Relaxed point defects in N2Sr2F2KClCa2 (R3m)

Each is one defect in a periodic cell, named by the atoms that it adds and removes. Nearby atoms may have rearranged, and its site needn't be the most stable one. Unless it was free, the lattice is the bulk crystal's, which may come from another functional.

N in place of one K atom (Ca14Cl7F14K6N15Sr14, charge -2), loosely relaxed in r2SCAN:
70
Lattice="-7.417 -6.4233 0 1.8542 -9.6349 0 0 -2.1411 15.8772" pbc="T T T"
N -0.031 -6.419 0.004
Sr -2.002 -11.86 1.289
Sr -5.605 -11.758 1.373
Sr -3.699 -8.593 1.391
Sr -1.889 -5.366 1.423
Sr 0.031 -8.648 1.502
Sr -5.675 -5.417 1.456
Sr -0.051 -2.06 1.509
F -0.45 -10.953 2.804
F -5.389 -13.646 2.922
F -5.281 -7.507 2.924
F -3.741 -10.665 3.089
F -1.866 -7.472 3.074
F -0.002 -4.352 3.078
F -3.708 -4.27 3.06
N 0.924 -10.16 3.483
K -3.686 -12.848 4.688
K -1.608 -9.626 4.7
K -5.69 -9.414 4.655
K 0.167 -6.69 4.657
K -3.768 -6.381 4.688
K -1.685 -2.988 4.697
Cl -1.802 -5.343 6.742
Cl -5.552 -11.719 6.788
Cl -3.665 -8.565 6.8
Cl -3.711 -14.967 6.868
Cl -1.839 -11.789 6.851
Cl 0.024 -8.55 6.991
Cl 0.035 -2.119 6.992
Ca -5.547 -13.91 8.827
Ca -1.846 -13.921 8.817
Ca -3.696 -10.699 8.83
Ca 0.018 -10.692 8.843
Ca -5.554 -7.472 8.83
Ca -1.835 -7.484 8.814
Ca 0.009 -4.273 8.824
N -3.695 -12.842 10.037
N -5.554 -9.626 10.05
N -1.852 -9.621 10.05
N -3.696 -6.414 10.034
N 0.002 -6.416 10.042
N -5.552 -16.046 10.088
N -1.849 -3.212 10.053
Sr -3.697 -14.983 11.438
Sr -5.56 -11.779 11.421
Sr -1.849 -11.767 11.426
Sr -3.699 -8.559 11.426
Sr 0.006 -8.551 11.441
Sr -1.849 -5.35 11.426
Sr 0.005 -2.135 11.443
F -1.846 -13.899 13.048
F -5.569 -13.882 13.061
F -3.728 -10.725 13.065
F -0.022 -10.662 13.08
F -5.516 -7.524 13.054
F -1.868 -7.489 13.071
F -0.013 -4.314 13.079
Ca -3.764 -12.84 14.626
Ca -5.625 -16.085 14.684
Ca -0.031 -12.878 14.69
Ca -5.593 -9.649 14.693
Ca -1.844 -9.649 14.707
Ca -3.752 -6.493 14.661
Ca -0.043 -6.392 14.709
N -3.776 -15.024 15.77
N -1.88 -11.806 15.819
N -0.029 -2.158 15.802
N -5.574 -11.766 15.854
N -3.728 -8.572 15.863
N -1.898 -5.38 15.862

N in place of one K atom (Ca14Cl7F14K6N15Sr14, charge -4), relaxed in r2SCAN:
70
Lattice="-7.417 -6.4233 0 1.8542 -9.6349 0 0 -2.1411 15.8772" pbc="T T T"
Sr -1.914 -12.123 1.238
Sr -5.616 -11.94 1.306
Sr -3.657 -8.911 1.337
Sr -0.014 -2.476 1.266
Sr -1.901 -5.658 1.459
Sr 0.166 -9.074 1.702
Sr -5.762 -5.862 1.788
F -5.182 -13.637 2.962
F -0.167 -4.469 2.956
F -3.671 -4.317 3.011
N -0.057 -0.824 2.965
F -4.461 -10.555 3.109
F -1.25 -7.478 3.061
F -1.624 -10.841 3.221
F -4.078 -7.443 3.18
K -3.51 -12.475 4.532
K -5.842 -8.815 4.498
K -1.62 -2.448 4.467
K 0.428 -6.44 4.657
K -2.089 -9.106 4.806
K -3.702 -5.911 4.979
Cl -3.784 -14.761 6.946
Cl -1.816 -11.617 6.868
Cl -5.474 -11.543 6.852
Cl -0.018 -8.442 6.935
Cl -1.679 -5.183 6.859
Cl -3.809 -8.329 6.968
Cl -0.005 -2.019 7.04
Ca -1.848 -13.822 8.838
Ca -3.704 -10.613 8.85
Ca -1.839 -7.395 8.847
Ca -5.571 -13.813 8.855
Ca 0.013 -10.612 8.852
Ca -5.594 -7.381 8.88
Ca 0.026 -4.175 8.867
N -1.854 -9.55 10.038
N -3.712 -6.331 10.049
N -5.564 -15.983 10.107
N -3.703 -12.764 10.054
N -5.557 -9.55 10.097
N 0.001 -6.343 10.057
N -1.85 -3.132 10.072
Sr -1.851 -11.703 11.443
Sr -3.705 -14.923 11.468
Sr -5.562 -11.714 11.464
Sr -3.686 -8.505 11.452
Sr 0 -8.504 11.459
Sr -1.865 -5.294 11.453
Sr -0.003 -2.094 11.508
F -5.57 -13.855 12.948
F -1.869 -13.807 12.936
F -3.684 -10.683 12.972
F -0.054 -10.65 13.011
F -5.48 -7.487 13.002
F -1.834 -7.458 12.976
F -0.033 -4.33 12.961
Ca -3.712 -13.058 14.594
Ca -0.012 -13.049 14.65
Ca -0.067 -6.642 14.635
Ca -5.531 -9.814 14.682
Ca -3.824 -6.766 14.743
Ca -5.602 -16.295 14.755
Ca -1.78 -9.902 14.766
N -0.005 -2.366 15.633
N -3.773 -15.127 15.713
N -5.509 -11.959 15.692
N -1.941 -5.599 15.73
N -1.829 -12.04 15.787
N -3.685 -8.839 15.832
N -0.028 -8.685 15.785

N in place of one K atom (Ca14Cl7F14K6N15Sr14, charge -3, atomic moments summing to 0.7 μB), relaxed in r2SCAN:
70
Lattice="-7.417 -6.4233 0 1.8542 -9.6349 0 0 -2.1411 15.8772" pbc="T T T"
Sr -3.608 -8.502 1.347
Sr -5.467 -11.674 1.362
Sr 0.132 -8.543 1.44
Sr -5.478 -5.302 1.399
Sr -1.755 -5.306 1.361
Sr 0.103 -2.041 1.438
Sr -1.692 -11.703 1.477
F -5.482 -13.696 2.869
N 0.242 -10.63 2.871
F -5.347 -7.436 2.871
F -4.146 -10.284 2.965
F -1.795 -7.428 3.042
F -3.58 -4.699 2.951
F 0.056 -4.395 3.066
F -2.124 -11.841 3.801
K 0.11 -6.559 4.637
K -1.819 -3.081 4.633
K -1.619 -9.638 4.669
K -5.772 -9.351 4.659
K -3.735 -6.503 4.692
K -3.866 -13.075 4.79
Cl -5.566 -11.698 6.825
Cl -3.664 -8.594 6.841
Cl -1.804 -5.364 6.791
Cl -3.66 -15.056 6.934
Cl 0.074 -8.527 6.928
Cl -1.845 -11.791 6.969
Cl -0.007 -2.117 6.969
Ca -5.519 -13.905 8.84
Ca -1.809 -13.903 8.838
Ca -3.659 -10.69 8.84
Ca 0.039 -10.679 8.838
Ca -5.522 -7.494 8.848
Ca -1.796 -7.485 8.834
Ca 0.039 -4.252 8.844
N -3.651 -6.406 10.049
N -5.513 -16.039 10.077
N -3.667 -12.826 10.06
N -5.517 -9.625 10.066
N -1.814 -9.617 10.067
N 0.046 -6.396 10.056
N -1.812 -3.196 10.073
Sr -3.655 -14.971 11.446
Sr 0.051 -8.54 11.447
Sr -5.512 -11.757 11.458
Sr -1.805 -11.761 11.457
Sr -3.658 -8.541 11.453
Sr -1.806 -5.334 11.452
Sr 0.048 -2.125 11.461
F -5.5 -13.914 13.018
F -1.817 -13.898 13.043
F -3.643 -10.669 13.012
F 0.056 -10.66 13.03
F -5.508 -7.457 13.027
F -1.793 -7.469 13.013
F 0.048 -4.259 13.031
Ca -5.469 -9.575 14.647
Ca -5.483 -15.995 14.683
Ca -3.586 -12.812 14.677
Ca 0.098 -12.798 14.712
Ca -1.738 -9.583 14.664
Ca -3.623 -6.354 14.689
Ca 0.098 -6.344 14.666
N -5.449 -11.716 15.74
N -3.632 -14.947 15.819
N -1.771 -11.709 15.781
N -7.308 -8.508 15.783
N -3.623 -8.504 15.772
N 0.084 -8.49 15.788
N -1.753 -5.332 15.785

N in place of one Sr atom (Ca14Cl7F14K7N15Sr13, charge +1), loosely relaxed in r2SCAN:
70
Lattice="-7.417 -6.4233 0 1.8542 -9.6349 0 0 -2.1411 15.8772" pbc="T T T"
N 1.847 -9.636 0.006
N -1.873 -3.224 0.003
Sr -5.566 -11.769 1.351
Sr -1.879 -11.765 1.386
Sr -3.729 -8.56 1.365
Sr -0.014 -8.558 1.384
Sr -1.864 -5.353 1.376
Sr -5.575 -5.346 1.371
Sr -0.011 -2.146 1.376
F -5.547 -13.887 3.07
F -3.717 -10.66 3.085
F -0.022 -10.691 3.107
F -5.6 -7.499 3.084
F -1.863 -7.494 3.093
F -3.72 -4.297 3.096
F -0.011 -4.294 3.074
K -5.597 -16.005 4.636
K -3.691 -12.795 4.626
K -5.605 -9.645 4.615
K -3.741 -6.462 4.623
K 0.021 -6.438 4.618
K -1.861 -3.225 4.631
K -1.86 -9.599 4.684
Cl -3.702 -14.945 6.727
Cl -1.851 -5.439 6.739
Cl -5.572 -11.769 6.768
Cl -1.816 -11.755 6.774
Cl -3.84 -8.641 6.816
Cl 0.007 -2.068 6.767
Cl 0.012 -8.498 6.868
Ca -0.116 -4.193 8.591
Ca -2.06 -7.672 8.685
Ca -5.593 -7.243 8.714
Ca -3.61 -4.317 8.726
Ca -3.697 -10.91 8.85
Ca -0.002 -10.678 8.821
Ca -5.409 -13.797 8.861
N -3.48 -12.983 9.829
N -1.768 -3.241 9.949
N -5.531 -16.041 9.998
N -1.859 -9.603 10.006
N -3.678 -6.566 9.972
N -5.734 -10.288 10.157
N 0.491 -5.907 10.17
N -6.195 -11.382 10.787
Sr -3.695 -14.913 11.444
Sr -1.899 -11.812 11.413
Sr -1.811 -5.307 11.438
Sr -3.693 -8.657 11.493
Sr 0.087 -8.546 11.471
Sr -0.034 -2.205 11.474
F -1.82 -7.468 12.95
F -1.813 -13.954 12.986
F 0.068 -10.646 12.958
F -5.544 -7.63 12.987
F -5.547 -14.255 13.107
F -3.371 -10.594 13.109
F -0.41 -4.079 13.13
Ca -3.742 -12.813 14.636
Ca -5.584 -9.624 14.643
Ca -0.006 -6.404 14.647
Ca -5.583 -16.039 14.681
Ca -0.012 -12.859 14.717
Ca -1.875 -9.649 14.69
Ca -3.711 -6.413 14.684
N -3.7 -14.975 15.845
N -5.58 -11.766 15.828
N -3.73 -8.554 15.849
N -1.877 -11.77 15.874
N -0.009 -8.546 15.864

N in place of one Sr atom (Ca14Cl7F14K7N15Sr13, charge +3), loosely relaxed in r2SCAN:
70
Lattice="-7.417 -6.4233 0 1.8542 -9.6349 0 0 -2.1411 15.8772" pbc="T T T"
N -5.645 -10.336 0.438
N -6.202 -11.381 0.491
N 0.607 -5.975 0.453
Sr -1.994 -11.78 1.411
Sr -5.612 -5.265 1.431
Sr -3.609 -8.571 1.518
Sr 0.062 -8.606 1.476
Sr -1.943 -5.244 1.482
Sr -0.127 -2.115 1.512
F 0.002 -10.661 2.928
F -5.551 -7.591 2.92
F -1.812 -7.445 2.909
F -3.718 -4.284 2.953
F -0.276 -4.132 3.042
F -5.597 -14.202 3.079
F -3.455 -10.563 3.094
K -3.79 -12.804 4.603
K -5.57 -9.741 4.604
K 0.071 -6.371 4.603
K -5.522 -16.155 4.746
K -3.733 -6.431 4.69
K -1.768 -9.565 4.76
K -1.96 -3.168 4.752
Cl -3.744 -8.564 6.746
Cl -1.844 -5.383 6.748
Cl -3.698 -14.958 6.762
Cl -5.57 -11.786 6.793
Cl -1.916 -11.748 6.794
Cl 0.043 -8.525 6.795
Cl -0.001 -2.196 6.785
Ca -1.864 -13.908 8.709
Ca -3.723 -10.697 8.738
Ca -0.003 -10.7 8.732
Ca -5.577 -7.494 8.716
Ca -1.854 -7.5 8.731
Ca 0.003 -4.298 8.735
Ca -5.568 -13.909 8.765
N -5.566 -16.059 9.998
N -3.708 -12.847 10.003
N -5.573 -9.626 9.983
N -1.865 -9.631 9.993
N -3.72 -6.419 9.965
N -0.022 -6.422 10.031
N -1.862 -3.208 9.969
Sr -3.696 -15.003 11.288
Sr -5.563 -11.753 11.326
Sr -1.845 -11.794 11.287
Sr -0.026 -8.588 11.339
Sr -3.726 -8.549 11.273
Sr -1.9 -5.33 11.272
Sr 0.007 -2.14 11.296
F -1.755 -13.83 13.138
F -5.594 -7.526 13.123
F -1.767 -7.591 13.258
F 0.167 -4.262 13.276
F -3.965 -10.851 13.358
F -0.052 -10.496 13.371
F -5.686 -13.837 13.47
Ca -0.241 -6.251 14.319
Ca -3.527 -13.094 14.55
Ca -2.172 -9.877 14.481
Ca -5.584 -9.344 14.534
Ca -5.324 -16.047 14.58
Ca 0.003 -12.775 14.645
Ca -3.612 -6.475 14.595
N -3.51 -15.106 15.657
N -1.718 -5.408 15.808
N -5.552 -18.174 15.865
N -1.869 -11.763 15.868
N -3.676 -8.668 15.857

N in place of one Sr atom (Ca14Cl7F14K7N15Sr13, charge -1, atomic moments summing to 1.2 μB), loosely relaxed in r2SCAN:
70
Lattice="-7.417 -6.4233 0 1.8542 -9.6349 0 0 -2.1411 15.8772" pbc="T T T"
N -1.871 -9.72 0.029
N 1.802 -9.577 0.073
N -5.953 -9.359 0.12
N -3.77 -6.517 0.075
N -1.856 -3.247 0.069
Sr -1.973 -11.828 1.432
Sr -3.762 -8.681 1.374
Sr -0.022 -8.467 1.415
Sr -1.806 -5.403 1.446
Sr -5.612 -5.293 1.447
Sr -0.22 -2.071 1.579
F -5.577 -7.591 3.116
F -1.895 -7.512 3.083
F -3.796 -4.306 3.124
F -5.603 -14.196 3.215
F -0.073 -10.716 3.162
F -3.522 -10.595 3.176
F -0.28 -4.164 3.22
K -3.822 -12.82 4.591
K -5.588 -9.778 4.575
K 0.046 -6.41 4.58
K -3.737 -6.472 4.654
K -5.55 -16.202 4.754
K -1.798 -9.572 4.75
K -2.026 -3.21 4.77
Cl -3.692 -14.988 6.782
Cl -5.573 -11.817 6.813
Cl -1.932 -11.776 6.82
Cl -3.758 -8.605 6.785
Cl 0.058 -8.554 6.807
Cl -1.834 -5.43 6.775
Cl 0.013 -2.245 6.804
Ca -1.827 -13.957 8.814
Ca -3.707 -10.75 8.841
Ca 0.033 -10.737 8.8
Ca -5.539 -7.536 8.822
Ca -1.814 -7.529 8.821
Ca 0.05 -4.336 8.844
Ca -5.538 -13.939 8.865
N -5.532 -16.1 10.016
N -1.817 -9.665 9.98
N -3.676 -6.455 9.998
N -1.811 -3.258 9.974
N -3.694 -12.896 10.072
N -5.531 -9.684 10.056
N 0.04 -6.459 10.094
Sr -3.676 -15.068 11.427
Sr -1.793 -11.808 11.383
Sr -3.66 -8.598 11.406
Sr 0.03 -8.63 11.447
Sr -1.828 -5.375 11.421
Sr 0.01 -2.174 11.421
Sr -5.509 -11.808 11.523
F -3.437 -10.636 12.946
F -1.747 -13.938 13.044
F -5.467 -7.664 13.042
F -5.509 -14.171 13.057
F -0.031 -10.866 13.055
F -1.854 -7.415 13.096
F -0.085 -4.172 13.136
Ca -3.388 -13.138 14.549
Ca 0.053 -12.843 14.726
Ca -1.957 -9.759 14.673
Ca -5.666 -9.396 14.686
Ca -3.614 -6.558 14.706
Ca -0.119 -6.53 14.753
Ca -5.601 -15.848 14.858
N -5.236 -11.852 15.023
N -3.525 -15.119 15.726
N -0.215 -8.628 15.743

N in place of one Sr atom (Ca14Cl7F14K7N15Sr13, charge -3), loosely relaxed in r2SCAN:
70
Lattice="-7.417 -6.4233 0 1.8542 -9.6349 0 0 -2.1411 15.8772" pbc="T T T"
N -1.89 -9.755 0.031
N -1.781 -3.246 0.041
N -3.686 -6.417 0.065
N -5.567 -10.327 0.612
Sr -1.928 -11.856 1.385
Sr -3.809 -8.675 1.385
Sr -0.011 -8.573 1.368
Sr -1.714 -5.429 1.38
Sr -5.572 -5.294 1.371
Sr 0.093 -2.228 1.384
F 0.039 -10.733 3.128
F -5.52 -7.566 3.141
F -1.814 -7.484 3.134
F -3.819 -4.31 3.145
F -5.6 -14.206 3.235
F -3.343 -10.705 3.314
F -0.336 -4.24 3.321
K -5.547 -9.856 4.382
K -3.826 -12.862 4.584
K -3.696 -6.454 4.614
K 0.072 -6.422 4.58
K -5.511 -16.237 4.693
K -1.688 -9.55 4.721
K -2.056 -3.165 4.711
Cl -3.753 -8.601 6.724
Cl -3.698 -14.985 6.773
Cl -5.574 -11.793 6.798
Cl -1.94 -11.75 6.819
Cl 0.095 -8.541 6.825
Cl -1.841 -5.401 6.763
Cl 0.009 -2.243 6.773
Ca -1.863 -13.919 8.818
Ca -3.733 -10.721 8.833
Ca 0.004 -10.706 8.821
Ca -5.573 -7.495 8.814
Ca -1.842 -7.502 8.82
Ca 0.012 -4.297 8.824
Ca -5.553 -13.907 8.889
N -1.859 -3.22 9.942
N -5.556 -16.044 10.035
N -5.574 -9.656 9.999
N -1.843 -9.639 9.968
N -3.726 -6.413 9.965
N 0.011 -6.431 10.047
N -3.723 -12.851 10.062
Sr -1.85 -11.802 11.439
Sr -3.707 -8.56 11.376
Sr -1.843 -5.354 11.426
Sr -0.025 -2.135 11.416
Sr -3.686 -14.999 11.501
Sr -5.565 -11.755 11.527
Sr -0.028 -8.578 11.489
F -1.708 -13.927 12.949
F -0.047 -10.808 12.937
F -3.57 -10.571 12.887
F -5.535 -7.616 12.904
F -1.996 -7.465 12.909
F -0.15 -4.143 12.93
F -5.576 -13.943 13.145
Ca -5.583 -9.395 14.647
Ca 0.024 -12.913 14.726
Ca -2.009 -9.806 14.694
Ca -3.523 -6.508 14.688
Ca -5.599 -15.96 14.834
Ca 0.196 -6.552 14.945
Ca -3.893 -13.017 14.953
N -5.554 -11.351 15.57
N -3.505 -15.206 15.661
N -0.225 -8.769 15.667
N 1.815 -11.716 15.876

N in place of one Sr atom (Ca14Cl7F14K7N15Sr13, charge +2, atomic moments summing to 0.7 μB), relaxed in r2SCAN:
70
Lattice="-7.417 -6.4233 0 1.8542 -9.6349 0 0 -2.1411 15.8772" pbc="T T T"
N -1.87 -9.607 0.001
N -5.739 -10.261 0.216
N 0.491 -5.902 0.224
N -6.049 -11.453 0.537
Sr -1.952 -11.778 1.407
Sr 0.081 -8.555 1.447
Sr -5.586 -5.28 1.426
Sr -1.878 -5.279 1.442
Sr -3.661 -8.621 1.482
Sr -0.088 -2.144 1.47
F 0.026 -10.654 2.94
F -1.827 -7.463 2.933
F -5.547 -7.577 2.951
F -3.7 -4.29 2.961
F -5.577 -14.202 3.105
F -3.444 -10.574 3.119
F -0.296 -4.117 3.092
K -3.786 -12.809 4.589
K -5.57 -9.749 4.587
K 0.07 -6.366 4.582
K -5.516 -16.173 4.736
K -1.757 -9.551 4.744
K -3.717 -6.434 4.663
K -1.982 -3.153 4.75
Cl -3.745 -8.571 6.747
Cl -1.845 -5.378 6.746
Cl -3.694 -14.959 6.754
Cl -5.57 -11.787 6.79
Cl -1.92 -11.743 6.799
Cl 0.054 -8.527 6.796
Cl -0.002 -2.201 6.794
Ca -1.867 -13.913 8.746
Ca -5.574 -7.49 8.75
Ca -5.563 -13.913 8.779
Ca -3.72 -10.709 8.764
Ca -0.008 -10.7 8.758
Ca -1.854 -7.497 8.756
Ca -0.005 -4.294 8.764
N -5.569 -16.062 10.007
N -3.714 -12.853 10.013
N -5.573 -9.631 9.999
N -1.867 -9.627 10.006
N -3.717 -6.419 9.999
N -0.018 -6.422 10.028
N -1.867 -3.209 9.991
Sr -3.713 -14.991 11.342
Sr -1.849 -11.791 11.332
Sr -3.73 -8.558 11.309
Sr -1.882 -5.338 11.316
Sr -0.003 -2.141 11.33
Sr -5.563 -11.768 11.355
Sr -0.016 -8.579 11.36
F -1.808 -13.837 13.135
F -5.61 -7.53 13.123
F -1.772 -7.548 13.228
F 0.137 -4.283 13.238
F -5.572 -13.901 13.299
F -3.9 -10.778 13.268
F -0.128 -10.592 13.258
Ca -0.172 -6.288 14.447
Ca -2.138 -9.852 14.509
Ca -5.607 -9.373 14.544
Ca -3.611 -13.066 14.625
Ca -3.612 -6.464 14.603
Ca -5.354 -15.981 14.66
Ca -0.024 -12.783 14.654
N -3.5 -15.103 15.679
N -1.777 -5.373 15.827
N -5.551 -18.166 15.858
N -3.692 -8.676 15.854

N in place of one Sr atom (Ca14Cl7F14K7N15Sr13, charge -2, atomic moments summing to 0.6 μB), loosely relaxed in r2SCAN:
70
Lattice="-7.417 -6.4233 0 1.8542 -9.6349 0 0 -2.1411 15.8772" pbc="T T T"
N -1.786 -9.702 0.009
N 1.811 -9.517 0.053
N -3.74 -6.471 0.062
N -1.882 -3.208 0.067
N -5.998 -9.262 0.206
Sr -3.818 -8.713 1.3
Sr -1.954 -11.794 1.407
Sr -0.027 -8.431 1.391
Sr -1.788 -5.364 1.419
Sr -5.592 -5.272 1.419
Sr -0.209 -2.007 1.585
F -1.838 -7.463 3.118
F -3.797 -4.285 3.136
F -5.588 -14.179 3.232
F -0.089 -10.704 3.223
F -3.531 -10.596 3.192
F -5.584 -7.518 3.175
F -0.287 -4.168 3.254
K -5.598 -9.751 4.527
K -3.813 -12.813 4.573
K -3.722 -6.461 4.628
K 0.063 -6.395 4.575
K -1.821 -9.546 4.73
K -5.566 -16.192 4.753
K -2.03 -3.208 4.759
Cl -3.695 -14.992 6.78
Cl -5.574 -11.824 6.81
Cl -1.938 -11.78 6.819
Cl -3.771 -8.611 6.777
Cl 0.045 -8.56 6.816
Cl -1.838 -5.44 6.782
Cl 0.002 -2.258 6.803
Ca -1.837 -13.988 8.822
Ca -3.721 -10.775 8.841
Ca 0.022 -10.763 8.808
Ca -5.554 -7.57 8.822
Ca -1.825 -7.563 8.829
Ca -5.546 -13.972 8.88
Ca 0.032 -4.364 8.852
N -5.544 -16.135 10.01
N -5.551 -9.722 10.041
N -1.829 -9.703 9.971
N -3.689 -6.488 9.989
N -1.828 -3.29 9.973
N -3.702 -12.922 10.059
N 0.026 -6.489 10.088
Sr -3.686 -15.095 11.445
Sr -1.805 -11.843 11.388
Sr -3.676 -8.639 11.409
Sr -1.837 -5.41 11.441
Sr 0.003 -2.209 11.434
Sr -5.521 -11.848 11.547
Sr 0.007 -8.656 11.469
F -3.435 -10.675 12.929
F -5.523 -14.215 12.986
F -1.772 -13.95 13.004
F -0.031 -10.884 12.991
F -5.503 -7.716 12.992
F -1.965 -7.512 13.014
F -0.059 -4.242 13.093
Ca -3.403 -13.061 14.562
Ca 0.068 -12.814 14.737
Ca -1.952 -9.714 14.682
Ca -5.649 -9.431 14.724
Ca -3.57 -6.517 14.705
Ca -5.577 -15.811 14.859
Ca 0.053 -6.403 14.862
N -5.142 -11.838 15.181
N -3.503 -15.099 15.708
N -0.195 -8.599 15.73

N in place of one Ca atom (Ca13Cl7F14K7N15Sr14, charge +1), relaxed in r2SCAN:
70
Lattice="-7.417 -6.4233 0 1.8542 -9.6349 0 0 -2.1411 15.8772" pbc="T T T"
N -3.738 -6.426 0.063
N -0.218 -6.28 0.138
Sr -5.636 -11.876 1.246
Sr 0.047 -8.44 1.227
Sr 0.01 -2.191 1.331
Sr -1.832 -11.733 1.376
Sr -3.672 -8.614 1.385
Sr -1.899 -5.299 1.461
Sr -5.354 -5.477 1.685
F -0.005 -10.724 2.93
F -5.578 -13.928 3.025
F -3.703 -10.768 2.987
F -1.85 -7.513 3.041
F 0.024 -4.187 2.969
F -5.581 -7.56 3.094
F -3.705 -4.215 3.145
K -1.844 -9.654 4.641
K -0.002 -6.41 4.636
K -5.607 -16.074 4.671
K -3.747 -12.828 4.71
K -5.547 -9.679 4.672
K -3.679 -6.453 4.748
K -1.824 -3.182 4.69
Cl -0.014 -8.556 6.748
Cl -3.727 -14.998 6.761
Cl -5.597 -11.788 6.785
Cl -1.85 -11.779 6.764
Cl -3.7 -8.594 6.764
Cl -1.842 -5.339 6.771
Cl 0.013 -2.138 6.77
Ca -5.58 -13.93 8.8
Ca -1.877 -13.932 8.788
Ca -3.723 -10.715 8.754
Ca 0.016 -10.706 8.789
Ca -5.576 -7.486 8.788
Ca -1.837 -7.503 8.773
Ca -0.011 -4.263 8.793
N -5.569 -16.056 10.038
N -3.744 -12.866 9.988
N -5.582 -9.607 9.978
N -1.824 -9.649 9.957
N -3.722 -6.406 9.994
N -0.032 -6.438 10.018
N -1.85 -3.217 10.018
Sr -5.589 -11.753 11.33
Sr -1.88 -11.771 11.316
Sr -3.681 -8.582 11.298
Sr -3.734 -15.005 11.426
Sr 0.014 -8.592 11.425
Sr -1.867 -5.364 11.356
Sr -0.005 -2.123 11.431
F -5.586 -13.535 13.097
F -0.362 -10.865 13.098
F -5.128 -7.725 13.08
F -1.987 -13.93 13.191
F -3.784 -10.697 13.169
F -1.851 -7.506 13.194
F -0.083 -4.124 13.209
Ca -0.239 -12.898 14.45
Ca -3.83 -12.679 14.489
Ca -5.439 -9.554 14.585
Ca -1.788 -9.593 14.639
Ca -3.687 -6.588 14.599
Ca -0.026 -6.452 14.607
N -4.82 -16.455 15.236
N -5.227 -17.603 15.817
N -4.016 -15.537 15.825
N -1.883 -11.836 15.834
N -1.921 -5.249 15.842
N -5.57 -11.754 15.856

N in place of one Ca atom (Ca13Cl7F14K7N15Sr14, charge +3), loosely relaxed in r2SCAN:
70
Lattice="-7.417 -6.4233 0 1.8542 -9.6349 0 0 -2.1411 15.8772" pbc="T T T"
N -5.605 -9.616 0.001
N -3.705 -6.429 0.004
N -1.755 -3.189 0.002
N -1.751 -9.543 0.118
N -3.531 -12.75 0.179
Sr -5.392 -11.773 1.382
Sr -3.77 -8.556 1.4
Sr -1.978 -5.28 1.387
Sr -5.491 -5.235 1.368
Sr -1.798 -11.752 1.457
Sr 0.035 -2.336 1.48
Sr -0.238 -8.701 1.754
F -5.649 -13.953 2.842
F -5.651 -7.432 2.938
F -0.01 -4.372 2.918
F -3.741 -10.7 3.026
F -1.844 -7.427 3.004
F -3.673 -4.342 2.961
F 0.089 -10.7 3.06
K -3.713 -12.864 4.696
K -5.579 -9.625 4.712
K -3.726 -6.435 4.712
K 0.008 -6.393 4.741
K -1.854 -3.242 4.731
K -5.528 -16.05 4.76
K -1.914 -9.658 4.797
Cl -3.707 -14.976 6.778
Cl -5.545 -11.771 6.755
Cl -1.86 -11.804 6.756
Cl -3.746 -8.552 6.778
Cl -0.004 -8.564 6.752
Cl -1.862 -5.37 6.772
Cl -0.011 -2.139 6.771
Ca -3.704 -10.701 8.737
Ca -5.568 -13.931 8.77
Ca -1.864 -13.93 8.759
Ca 0.004 -10.696 8.775
Ca -5.578 -7.483 8.781
Ca -1.842 -7.499 8.765
Ca -0.007 -4.268 8.77
N -5.574 -16.055 10.019
N -3.724 -12.862 9.962
N -5.569 -9.615 9.981
N -1.84 -9.631 9.974
N -3.714 -6.403 10.009
N -0.015 -6.427 10.008
N -1.845 -3.214 10.004
Sr -5.54 -11.782 11.283
Sr -1.868 -11.767 11.288
Sr -3.714 -8.564 11.293
Sr -1.868 -5.351 11.301
Sr -3.744 -14.996 11.36
Sr 0.001 -8.564 11.389
Sr 0.007 -2.121 11.376
F -1.933 -13.934 13.245
F -5.589 -13.514 13.163
F -0.368 -10.94 13.189
F -3.688 -10.73 13.227
F -5.234 -7.703 13.162
F -0.001 -4.027 13.348
F -1.611 -7.602 13.385
Ca 0.036 -6.113 14.421
Ca -0.261 -12.898 14.525
Ca -1.968 -9.795 14.502
Ca -5.346 -9.662 14.464
Ca -3.784 -12.969 14.601
Ca -3.778 -6.42 14.587
N 1.672 -11.127 15.532
N 1.134 -10.068 15.494
N 0.471 -9.083 15.557

N in place of one Ca atom (Ca13Cl7F14K7N15Sr14, charge -1, atomic moments summing to 1.2 μB), loosely relaxed in r2SCAN:
70
Lattice="-7.417 -6.4233 0 1.8542 -9.6349 0 0 -2.1411 15.8772" pbc="T T T"
N -1.819 -9.654 0.02
N -3.499 -12.762 0.069
N 0.01 -0.274 0.187
N -0.098 -6.872 0.361
Sr -5.49 -11.892 1.153
Sr -5.656 -5.31 1.231
Sr -1.928 -5.324 1.325
Sr -1.782 -11.801 1.39
Sr -3.695 -8.59 1.356
Sr 0.09 -2.308 1.425
Sr 0.061 -8.887 1.545
F -3.74 -10.752 3.043
F -5.51 -13.985 3.063
F -5.507 -7.6 3.117
F -1.881 -7.591 3.117
F -0.003 -4.399 3.069
F -3.613 -4.328 3.078
F 0.019 -10.806 3.223
K -3.669 -12.884 4.593
K -5.565 -9.718 4.642
K -3.695 -6.458 4.633
K 0.019 -6.506 4.595
K -5.491 -16.11 4.652
K -1.895 -9.695 4.671
K -1.803 -3.299 4.694
Cl -5.551 -11.831 6.737
Cl 0.019 -8.605 6.745
Cl -3.693 -14.994 6.759
Cl -1.838 -11.815 6.758
Cl -3.713 -8.578 6.76
Cl -1.815 -5.415 6.765
Cl 0.028 -2.156 6.772
Ca -5.569 -13.92 8.825
Ca -1.851 -13.923 8.789
Ca -3.691 -10.691 8.768
Ca 0.028 -10.689 8.827
Ca -5.549 -7.476 8.808
Ca -1.815 -7.5 8.82
Ca 0.017 -4.26 8.802
N -5.554 -16.041 10.04
N -3.708 -12.844 9.956
N -5.551 -9.595 9.968
N -1.825 -9.636 9.988
N -3.704 -6.402 9.983
N 0.007 -6.407 10.034
N -1.825 -3.202 9.983
Sr -5.517 -11.724 11.347
Sr -1.85 -11.793 11.363
Sr -3.671 -8.552 11.381
Sr -1.878 -5.328 11.378
Sr 0.017 -2.089 11.446
Sr -3.729 -14.978 11.455
Sr 0.033 -8.556 11.5
F -5.452 -13.599 12.955
F -5.35 -7.678 13.023
F -1.92 -7.363 12.964
F -1.916 -13.953 13.058
F -0.256 -10.845 13.06
F -3.589 -10.687 13.069
F 0.033 -4.145 13.06
Ca 0.044 -6.069 14.453
Ca -3.674 -12.928 14.617
Ca -1.905 -9.799 14.635
Ca -3.698 -6.405 14.603
Ca 0.077 -12.757 14.698
Ca -5.57 -9.549 14.676
N -0.095 -8.147 15.325
N -5.516 -11.81 15.806
N -1.807 -5.362 15.809
N -3.685 -8.582 15.851
